Relaxed structures from a DFT study of the reaction GeH2(g) + Cl* → GeH2Cl* (insertion in a surface bond) at a surface Si atom on Cl-covered Si(001)-2×1

They can include metastable forms and reference structures, such as a clean host or a free molecule. Learned potentials proposed many of the starting structures, and made any amorphous part.

A slab (Cl16GeH34Si112), relaxed in r2SCAN+rVV10 with the first 64 atoms held:
163
Lattice="15.3748 0 0 0 15.3748 0 0 0 27.5" pbc="T T F"
H 1.922 0.789 6
H 5.766 0.789 6
H 9.609 0.789 6
H 13.453 0.789 6
H 1.922 3.055 6
H 5.766 3.055 6
H 9.609 3.055 6
H 13.453 3.055 6
H 1.922 4.633 6
H 5.766 4.633 6
H 9.609 4.633 6
H 13.453 4.633 6
H 1.922 6.899 6
H 5.766 6.899 6
H 9.609 6.899 6
H 13.453 6.899 6
H 1.922 8.476 6
H 5.766 8.476 6
H 9.609 8.476 6
H 13.453 8.476 6
H 1.922 10.742 6
H 5.766 10.742 6
H 9.609 10.742 6
H 13.453 10.742 6
H 1.922 12.32 6
H 5.766 12.32 6
H 9.609 12.32 6
H 13.453 12.32 6
H 1.922 14.586 6
H 5.766 14.586 6
H 9.609 14.586 6
H 13.453 14.586 6
Si 1.922 1.922 6.968
Si 5.766 1.922 6.968
Si 9.609 1.922 6.968
Si 13.453 1.922 6.968
Si 1.922 5.766 6.968
Si 5.766 5.766 6.968
Si 9.609 5.766 6.968
Si 13.453 5.766 6.968
Si 1.922 9.609 6.968
Si 5.766 9.609 6.968
Si 9.609 9.609 6.968
Si 13.453 9.609 6.968
Si 1.922 13.453 6.968
Si 5.766 13.453 6.968
Si 9.609 13.453 6.968
Si 13.453 13.453 6.968
Si 0 1.922 8.327
Si 3.844 1.922 8.327
Si 7.687 1.922 8.327
Si 11.531 1.922 8.327
Si 0 5.766 8.327
Si 3.844 5.766 8.327
Si 7.687 5.766 8.327
Si 11.531 5.766 8.327
Si 0 9.609 8.327
Si 3.844 9.609 8.327
Si 7.687 9.609 8.327
Si 11.531 9.609 8.327
Si 0 13.453 8.327
Si 3.844 13.453 8.327
Si 7.687 13.453 8.327
Si 11.531 13.453 8.327
Si 3.874 0 9.685
Si 7.655 -0.001 9.683
Si 11.562 0 9.684
Si 15.345 0 9.683
Si 3.874 3.844 9.685
Si 7.657 3.845 9.685
Si 11.561 3.844 9.685
Si 15.344 3.844 9.685
Si 3.875 7.687 9.684
Si 7.656 7.687 9.684
Si 11.562 7.687 9.684
Si 15.345 7.687 9.684
Si 3.874 11.531 9.684
Si 7.655 11.531 9.683
Si 11.563 11.531 9.683
Si 15.344 11.531 9.684
Si 1.922 0 10.965
Si 9.607 0 10.96
Si 1.922 3.843 10.964
Si 9.609 3.845 10.966
Si 1.922 7.687 10.965
Si 9.609 7.686 10.963
Si 1.922 11.531 10.965
Si 9.61 11.535 10.959
Si 5.766 0.001 11.12
Si 13.454 -0.001 11.118
Si 5.766 3.844 11.121
Si 13.453 3.844 11.12
Si 5.766 7.686 11.12
Si 13.453 7.686 11.119
Si 5.764 11.532 11.118
Si 13.453 11.531 11.119
Si 1.922 1.922 12.287
Si 9.606 1.92 12.283
Si 1.922 5.765 12.287
Si 9.608 5.768 12.292
Si 1.922 9.609 12.287
Si 9.608 9.613 12.276
Si 1.922 13.453 12.287
Si 9.608 13.454 12.284
Si 5.767 1.922 12.519
Si 13.455 1.92 12.515
Si 5.767 5.764 12.52
Si 13.455 5.767 12.519
Si 5.763 9.609 12.514
Si 13.454 9.607 12.516
Si 5.764 13.453 12.516
Si 13.454 13.453 12.516
Si 0.094 1.922 13.77
Si 3.751 1.922 13.768
Si 7.783 1.924 13.771
Si 11.437 1.915 13.756
Si 0.095 5.764 13.77
Si 3.751 5.765 13.768
Si 7.782 5.761 13.777
Si 11.439 5.757 13.772
Si 0.093 9.609 13.769
Si 3.75 9.609 13.769
Si 7.783 9.614 13.756
Si 11.434 9.612 13.759
Si 0.093 13.453 13.768
Si 3.75 13.453 13.768
Si 7.78 13.454 13.765
Si 11.438 13.451 13.765
Si 0.712 0 14.982
Si 3.132 0 14.982
Si 8.4 0 14.981
Si 0.715 3.843 14.985
Si 3.134 3.843 14.982
Si 8.407 3.841 14.997
Si 10.83 3.83 14.98
Si 0.711 7.687 14.983
Si 3.13 7.687 14.983
Si 8.376 7.695 14.985
Si 10.799 7.687 14.96
Si 0.712 11.531 14.983
Si 3.131 11.531 14.983
Si 8.397 11.532 14.979
Si 10.816 11.532 14.98
Si 10.819 15.373 14.979
Cl 0.008 -0.002 16.916
Cl 3.836 0 16.916
Cl 0.023 3.847 16.922
Cl 3.842 3.844 16.913
Cl 7.697 3.836 16.924
Cl 11.61 3.8 16.881
Cl 0.006 7.683 16.916
Cl 3.826 7.686 16.919
Cl 7.619 7.755 16.892
Cl 11.626 7.802 16.887
Cl 0.006 11.527 16.916
Cl 3.835 11.53 16.916
Cl 7.696 11.534 16.912
Cl 11.518 11.53 16.914
Cl 7.698 15.371 16.915
Cl 11.525 15.371 16.912
Ge 10.397 6.564 18.916
H 11.901 6.462 19.41
H 10.256 8.038 19.485

A slab (Cl16GeH34Si112), relaxed in r2SCAN+rVV10 with the first 64 atoms held:
163
Lattice="15.3748 0 0 0 15.3748 0 0 0 27.5" pbc="T T F"
H 1.922 0.789 6
H 5.766 0.789 6
H 9.609 0.789 6
H 13.453 0.789 6
H 1.922 3.055 6
H 5.766 3.055 6
H 9.609 3.055 6
H 13.453 3.055 6
H 1.922 4.633 6
H 5.766 4.633 6
H 9.609 4.633 6
H 13.453 4.633 6
H 1.922 6.899 6
H 5.766 6.899 6
H 9.609 6.899 6
H 13.453 6.899 6
H 1.922 8.476 6
H 5.766 8.476 6
H 9.609 8.476 6
H 13.453 8.476 6
H 1.922 10.742 6
H 5.766 10.742 6
H 9.609 10.742 6
H 13.453 10.742 6
H 1.922 12.32 6
H 5.766 12.32 6
H 9.609 12.32 6
H 13.453 12.32 6
H 1.922 14.586 6
H 5.766 14.586 6
H 9.609 14.586 6
H 13.453 14.586 6
Si 1.922 1.922 6.968
Si 5.766 1.922 6.968
Si 9.609 1.922 6.968
Si 13.453 1.922 6.968
Si 1.922 5.766 6.968
Si 5.766 5.766 6.968
Si 9.609 5.766 6.968
Si 13.453 5.766 6.968
Si 1.922 9.609 6.968
Si 5.766 9.609 6.968
Si 9.609 9.609 6.968
Si 13.453 9.609 6.968
Si 1.922 13.453 6.968
Si 5.766 13.453 6.968
Si 9.609 13.453 6.968
Si 13.453 13.453 6.968
Si 0 1.922 8.327
Si 3.844 1.922 8.327
Si 7.687 1.922 8.327
Si 11.531 1.922 8.327
Si 0 5.766 8.327
Si 3.844 5.766 8.327
Si 7.687 5.766 8.327
Si 11.531 5.766 8.327
Si 0 9.609 8.327
Si 3.844 9.609 8.327
Si 7.687 9.609 8.327
Si 11.531 9.609 8.327
Si 0 13.453 8.327
Si 3.844 13.453 8.327
Si 7.687 13.453 8.327
Si 11.531 13.453 8.327
Si 3.872 -0.001 9.681
Si 7.657 0 9.682
Si 15.345 0.001 9.686
Si 3.877 3.847 9.689
Si 7.658 3.844 9.686
Si 11.56 3.847 9.689
Si 15.343 3.844 9.686
Si 3.873 7.686 9.687
Si 7.657 7.684 9.686
Si 11.557 7.685 9.688
Si 15.34 7.685 9.687
Si 3.873 11.53 9.684
Si 7.652 11.533 9.677
Si 11.566 11.531 9.68
Si 15.348 11.533 9.68
Si 11.569 15.373 9.677
Si 9.606 11.534 10.946
Si 9.619 15.369 10.948
Si 1.923 0.002 10.966
Si 1.921 3.845 10.967
Si 9.607 3.845 10.973
Si 1.92 7.687 10.966
Si 9.605 7.677 10.974
Si 1.921 11.531 10.966
Si 5.761 0 11.112
Si 13.453 0.004 11.121
Si 5.771 3.849 11.126
Si 13.452 3.845 11.125
Si 5.767 7.686 11.123
Si 13.448 7.682 11.126
Si 5.765 11.531 11.115
Si 13.46 11.534 11.112
Si 1.925 1.924 12.291
Si 9.625 1.908 12.269
Si 1.917 5.766 12.291
Si 9.598 5.759 12.319
Si 1.918 9.609 12.29
Si 9.601 9.619 12.264
Si 1.923 13.454 12.287
Si 9.614 13.45 12.27
Si 5.763 1.918 12.508
Si 13.445 1.924 12.524
Si 5.777 5.772 12.534
Si 13.44 5.761 12.534
Si 5.77 9.611 12.513
Si 13.462 9.614 12.506
Si 5.763 13.454 12.509
Si 13.457 13.454 12.512
Si 7.792 1.906 13.723
Si 11.434 9.628 13.721
Si 7.784 13.454 13.744
Si 0.091 1.92 13.765
Si 3.755 1.925 13.776
Si 11.43 1.93 13.782
Si 11.423 5.746 13.802
Si 0.089 5.771 13.778
Si 3.752 5.761 13.767
Si 7.78 5.765 13.829
Si 0.092 9.606 13.78
Si 3.756 9.615 13.76
Si 7.787 9.615 13.763
Si 0.094 13.454 13.768
Si 3.753 13.454 13.768
Si 11.44 13.454 13.754
Si 0.713 0.001 14.982
Si 3.133 0.001 14.983
Si 0.703 3.842 14.978
Si 3.119 3.846 14.989
Si 8.357 3.8 14.99
Si 10.781 3.83 15.037
Si 0.734 7.687 14.994
Si 3.15 7.689 14.967
Si 8.466 7.71 14.991
Si 10.895 7.716 14.968
Si 0.713 11.533 14.983
Si 3.133 11.532 14.98
Si 8.405 11.542 14.962
Si 10.82 11.535 14.962
Si 8.4 15.368 14.961
Si 10.816 15.369 14.971
Cl 11.995 7.885 16.703
Cl 7.339 3.487 16.756
Cl 0.008 0 16.916
Cl 3.835 0.002 16.918
Cl 11.575 3.715 16.946
Cl 15.37 3.84 16.912
Cl 3.755 3.862 16.946
Cl 3.874 7.69 16.898
Cl 7.614 7.925 16.93
Cl 0.01 11.534 16.918
Cl 3.839 11.528 16.915
Cl 11.513 11.538 16.901
Cl 7.699 11.556 16.899
Cl 7.697 15.309 16.895
Cl 11.512 15.343 16.909
Cl 0.143 7.681 16.965
Ge 9.237 6.094 17.665
H 8.203 5.521 18.688
H 9.946 7.072 18.658

A slab (Cl16GeH34Si112), relaxed in r2SCAN+rVV10 with the first 64 atoms held:
163
Lattice="15.3748 0 0 0 15.3748 0 0 0 27.5" pbc="T T F"
H 1.922 0.789 6
H 5.766 0.789 6
H 9.609 0.789 6
H 13.453 0.789 6
H 1.922 3.055 6
H 5.766 3.055 6
H 9.609 3.055 6
H 13.453 3.055 6
H 1.922 4.633 6
H 5.766 4.633 6
H 9.609 4.633 6
H 13.453 4.633 6
H 1.922 6.899 6
H 5.766 6.899 6
H 9.609 6.899 6
H 13.453 6.899 6
H 1.922 8.476 6
H 5.766 8.476 6
H 9.609 8.476 6
H 13.453 8.476 6
H 1.922 10.742 6
H 5.766 10.742 6
H 9.609 10.742 6
H 13.453 10.742 6
H 1.922 12.32 6
H 5.766 12.32 6
H 9.609 12.32 6
H 13.453 12.32 6
H 1.922 14.586 6
H 5.766 14.586 6
H 9.609 14.586 6
H 13.453 14.586 6
Si 1.922 1.922 6.968
Si 5.766 1.922 6.968
Si 9.609 1.922 6.968
Si 13.453 1.922 6.968
Si 1.922 5.766 6.968
Si 5.766 5.766 6.968
Si 9.609 5.766 6.968
Si 13.453 5.766 6.968
Si 1.922 9.609 6.968
Si 5.766 9.609 6.968
Si 9.609 9.609 6.968
Si 13.453 9.609 6.968
Si 1.922 13.453 6.968
Si 5.766 13.453 6.968
Si 9.609 13.453 6.968
Si 13.453 13.453 6.968
Si 0 1.922 8.327
Si 3.844 1.922 8.327
Si 7.687 1.922 8.327
Si 11.531 1.922 8.327
Si 0 5.766 8.327
Si 3.844 5.766 8.327
Si 7.687 5.766 8.327
Si 11.531 5.766 8.327
Si 0 9.609 8.327
Si 3.844 9.609 8.327
Si 7.687 9.609 8.327
Si 11.531 9.609 8.327
Si 0 13.453 8.327
Si 3.844 13.453 8.327
Si 7.687 13.453 8.327
Si 11.531 13.453 8.327
Si 3.874 0.002 9.687
Si 11.561 0.001 9.684
Si 3.873 3.843 9.686
Si 7.656 3.847 9.687
Si 11.559 3.844 9.686
Si 15.341 3.847 9.688
Si 3.878 7.684 9.688
Si 7.66 7.687 9.686
Si 11.563 7.684 9.686
Si 15.346 7.688 9.686
Si 3.87 11.533 9.679
Si 7.656 11.53 9.683
Si 11.568 11.534 9.676
Si 15.345 11.529 9.686
Si 7.649 15.372 9.677
Si 15.348 15.373 9.679
Si 9.619 11.534 10.949
Si 1.92 0.002 10.966
Si 1.921 3.845 10.967
Si 9.608 3.843 10.97
Si 1.924 7.687 10.967
Si 9.612 7.683 10.971
Si 1.924 11.531 10.966
Si 9.598 15.37 10.95
Si 5.767 0.004 11.121
Si 5.765 3.843 11.124
Si 13.446 3.849 11.125
Si 5.772 7.682 11.126
Si 13.454 7.688 11.123
Si 5.757 11.535 11.11
Si 13.452 11.529 11.119
Si 13.46 15.373 11.11
Si 1.916 1.923 12.291
Si 9.586 1.909 12.271
Si 1.923 5.766 12.292
Si 9.611 5.762 12.306
Si 1.928 9.609 12.291
Si 9.63 9.619 12.269
Si 1.922 13.454 12.288
Si 9.608 13.451 12.274
Si 5.776 1.924 12.525
Si 13.461 1.916 12.505
Si 5.778 5.757 12.533
Si 13.441 5.774 12.531
Si 5.755 9.616 12.503
Si 13.445 9.609 12.52
Si 5.762 13.453 12.511
Si 13.456 13.453 12.511
Si 11.429 1.899 13.709
Si 7.786 9.635 13.706
Si 0.089 1.927 13.782
Si 3.754 1.917 13.76
Si 7.786 1.932 13.796
Si 7.795 5.742 13.801
Si 0.088 5.757 13.771
Si 3.755 5.773 13.775
Si 11.427 5.779 13.805
Si 0.089 9.615 13.757
Si 3.753 9.605 13.784
Si 11.434 9.606 13.789
Si 0.092 13.453 13.768
Si 3.751 13.453 13.769
Si 7.78 13.453 13.754
Si 11.437 13.454 13.752
Si 8.309 7.721 14.948
Si 0.712 -0.001 14.984
Si 3.132 0.001 14.981
Si 0.736 3.846 14.996
Si 3.152 3.841 14.969
Si 8.474 3.834 15.037
Si 10.895 3.807 14.958
Si 0.688 7.69 14.965
Si 3.103 7.686 14.998
Si 10.733 7.699 15.012
Si 0.711 11.531 14.98
Si 3.131 11.532 14.985
Si 8.398 11.534 14.961
Si 10.812 11.542 14.969
Si 8.404 15.366 14.972
Si 10.819 15.372 14.961
Cl 7.139 7.935 16.638
Cl 12.034 3.549 16.663
Cl 3.839 0.004 16.915
Cl 3.889 3.838 16.894
Cl 15.317 7.694 16.888
Cl 0.003 11.526 16.914
Cl 3.832 11.535 16.921
Cl 7.699 11.54 16.897
Cl 11.511 11.547 16.909
Cl 7.707 15.346 16.911
Cl 11.519 15.345 16.897
Cl 0.008 15.372 16.919
Cl 7.731 3.731 16.994
Cl 0.151 3.861 16.969
Cl 3.673 7.674 16.975
Cl 11.494 7.808 16.991
Ge 9.718 5.876 17.466
H 10.587 5.12 18.514
H 8.925 6.752 18.48
